Relaxed structures: Fm-3m Pt(111) on P6/mmm TiB2(10-11)

9 cells of Pt(111) on 5 of TiB2(10-11), with [1-10] along [10-1-2]; the film is strained by +4.7% and −0.5% in the plane and −2.5% along its normal. The learned potential PET-MAD placed the film on the substrate, for up to three pairs of terminations. DFT then relaxed up to 6 Å on each side of the interface, with the rest of the substrate held and the rest of the film rigid, and the same atoms of each slab alone.

The interface (B60Pt54Ti30), relaxed in r2SCAN+rVV10:
144
Lattice="0 8.302 0 -7.5661 -4.151 0 0 0 38.4" pbc="T T F"
B -7.564 -2.385 7.337
B -4.538 -2.384 7.337
B -6.051 1.766 7.337
B -3.024 1.766 7.337
B -1.511 5.918 7.337
Ti -7.565 0.076 7.639
Ti -4.539 0.076 7.639
Ti -1.512 0.076 7.639
Ti -6.052 4.227 7.639
Ti -3.026 4.227 7.639
B -6.051 -1.758 7.799
B -7.564 2.393 7.799
B -4.538 2.393 7.799
B -1.512 2.393 7.799
B -3.025 6.544 7.799
B -6.052 -0.671 9.278
B -3.026 -0.671 9.278
B -4.539 3.48 9.278
B -1.513 3.48 9.278
B 0.001 7.631 9.278
Ti -4.539 -2.464 9.643
Ti -6.053 1.687 9.643
Ti -3.026 1.687 9.643
Ti 0 1.687 9.643
Ti -1.513 5.838 9.643
B -4.54 -0.111 9.948
B -1.514 -0.111 9.948
B -6.053 4.04 9.948
B -3.027 4.04 9.948
B 0 4.04 9.948
B -6.053 -3.169 11.322
B -4.539 0.982 11.322
B -1.513 0.982 11.322
B -3.026 5.133 11.322
B 0 5.133 11.322
Ti -6.053 -0.814 11.645
Ti -3.026 -0.814 11.645
Ti -4.54 3.337 11.645
Ti -1.513 3.337 11.645
Ti 0 7.488 11.645
B -6.053 1.538 11.983
B -3.026 1.538 11.983
B 0 1.538 11.983
B -4.54 5.689 11.983
B -1.513 5.689 11.983
B -4.54 -1.51 13.338
B -6.053 2.641 13.338
B -3.026 2.641 13.338
B 0 2.641 13.338
B -1.513 6.792 13.338
Ti -6.053 -3.316 13.671
Ti -7.564 0.835 13.671
Ti -4.537 0.834 13.668
Ti -1.511 0.835 13.668
Ti -3.026 4.99 13.678
B -6.05 -0.961 14.011
B -3.023 -0.961 14.014
B -7.565 3.191 14.013
B -4.537 3.194 14.009
B -1.512 3.194 14.008
B -7.56 -4.014 15.377
B -6.054 0.137 15.372
B -3.023 0.135 15.377
B -4.537 4.292 15.371
B -1.514 4.29 15.371
Ti -4.539 -1.665 15.74
Ti -6.042 2.484 15.71
Ti -3.022 2.488 15.693
Ti -0.005 2.485 15.712
Ti -1.508 6.636 15.744
B -4.536 0.691 16.035
B -1.506 0.693 16.043
B -6.043 4.844 16.038
B -0.003 4.844 16.034
B -3.024 4.848 16.056
B -6.048 -2.346 17.375
B -7.561 1.803 17.372
B -4.527 1.809 17.352
B -1.517 1.807 17.369
B -3.021 5.986 17.396
Ti -6.08 0.025 17.742
Ti -4.521 4.117 17.742
Ti -1.522 4.122 17.732
Ti -3.016 -0.017 17.751
Ti -7.522 4.171 17.75
B -7.562 -1.799 18.002
B -6.042 2.342 17.999
B -3.026 2.326 18.026
B -4.577 -1.777 18.092
B -1.457 6.521 18.101
Pt -3.009 5.792 19.598
Pt -0.509 1.754 19.934
Pt -3.03 3.132 19.945
Pt -5.363 -0.998 19.986
Pt -5.583 1.819 19.968
Pt -0.289 4.488 19.951
Pt -5.688 4.562 19.98
Pt -0.663 7.269 20.02
Pt -3.057 0.46 20.183
Pt -2.159 4.583 22.147
Pt -4.64 -2.404 22.222
Pt -7.177 -1.021 22.228
Pt -7.256 -3.772 22.278
Pt -2.223 -0.995 22.291
Pt -4.761 0.415 22.305
Pt -7.251 1.79 22.258
Pt -2.131 1.841 22.303
Pt -4.69 3.17 22.252
Pt -6.321 -2.381 24.452
Pt -3.838 -0.996 24.48
Pt -6.362 0.397 24.475
Pt -1.297 0.404 24.496
Pt -3.815 1.78 24.474
Pt -6.334 3.156 24.477
Pt -1.28 3.189 24.466
Pt -3.786 4.541 24.459
Pt -1.308 5.937 24.462
Pt -5.428 -0.968 26.66
Pt -2.906 0.415 26.66
Pt -5.428 1.799 26.66
Pt -0.384 1.799 26.66
Pt -2.906 3.183 26.66
Pt -5.428 4.566 26.66
Pt -0.384 4.566 26.66
Pt -2.906 5.95 26.66
Pt -0.384 7.334 26.66
Pt -7.082 -3.733 28.848
Pt -4.56 -2.35 28.848
Pt -7.082 -0.966 28.848
Pt -2.038 -0.966 28.848
Pt -4.56 0.418 28.848
Pt -7.082 1.801 28.848
Pt -2.038 1.801 28.848
Pt -4.56 3.185 28.848
Pt -2.038 4.569 28.848
Pt -6.215 -2.346 31.076
Pt -3.693 -0.962 31.076
Pt -6.215 0.422 31.076
Pt -1.171 0.422 31.076
Pt -3.693 1.805 31.076
Pt -6.215 3.189 31.076
Pt -1.171 3.189 31.076
Pt -3.693 4.573 31.076
Pt -1.171 5.956 31.076

The strained slab of Fm-3m Pt(111) alone (Pt54), relaxed in r2SCAN+rVV10:
54
Lattice="0 8.302 0 -7.5661 -4.151 0 0 0 25.6" pbc="T T F"
Pt -5.581 -1.073 7.304
Pt -3.055 0.312 7.304
Pt -5.58 1.695 7.304
Pt -0.535 1.695 7.304
Pt -3.057 3.079 7.304
Pt -5.578 4.463 7.304
Pt -0.534 4.463 7.304
Pt -3.057 5.846 7.304
Pt -0.536 7.23 7.304
Pt -7.204 -3.841 9.538
Pt -4.682 -2.457 9.539
Pt -7.205 -1.073 9.539
Pt -2.16 -1.073 9.539
Pt -4.682 0.31 9.538
Pt -7.204 1.694 9.539
Pt -2.16 1.694 9.539
Pt -4.682 3.077 9.538
Pt -2.16 4.461 9.538
Pt -6.317 -2.457 11.715
Pt -3.795 -1.073 11.715
Pt -6.316 0.31 11.715
Pt -1.272 0.31 11.715
Pt -3.794 1.694 11.715
Pt -6.316 3.078 11.715
Pt -1.273 3.078 11.715
Pt -3.794 4.461 11.715
Pt -1.273 5.845 11.715
Pt -5.434 -1.053 13.895
Pt -2.912 0.331 13.895
Pt -5.434 1.714 13.895
Pt -0.39 1.714 13.895
Pt -2.912 3.098 13.895
Pt -5.434 4.481 13.895
Pt -0.39 4.481 13.895
Pt -2.912 5.865 13.895
Pt -0.39 7.249 13.895
Pt -7.088 -3.818 16.082
Pt -4.566 -2.435 16.082
Pt -7.088 -1.051 16.082
Pt -2.044 -1.051 16.082
Pt -4.566 0.333 16.082
Pt -7.088 1.716 16.082
Pt -2.044 1.716 16.082
Pt -4.566 3.1 16.082
Pt -2.044 4.484 16.082
Pt -6.221 -2.43 18.311
Pt -3.698 -1.047 18.311
Pt -6.221 0.337 18.311
Pt -1.176 0.337 18.311
Pt -3.698 1.721 18.311
Pt -6.221 3.104 18.311
Pt -1.176 3.104 18.311
Pt -3.698 4.488 18.311
Pt -1.176 5.872 18.311
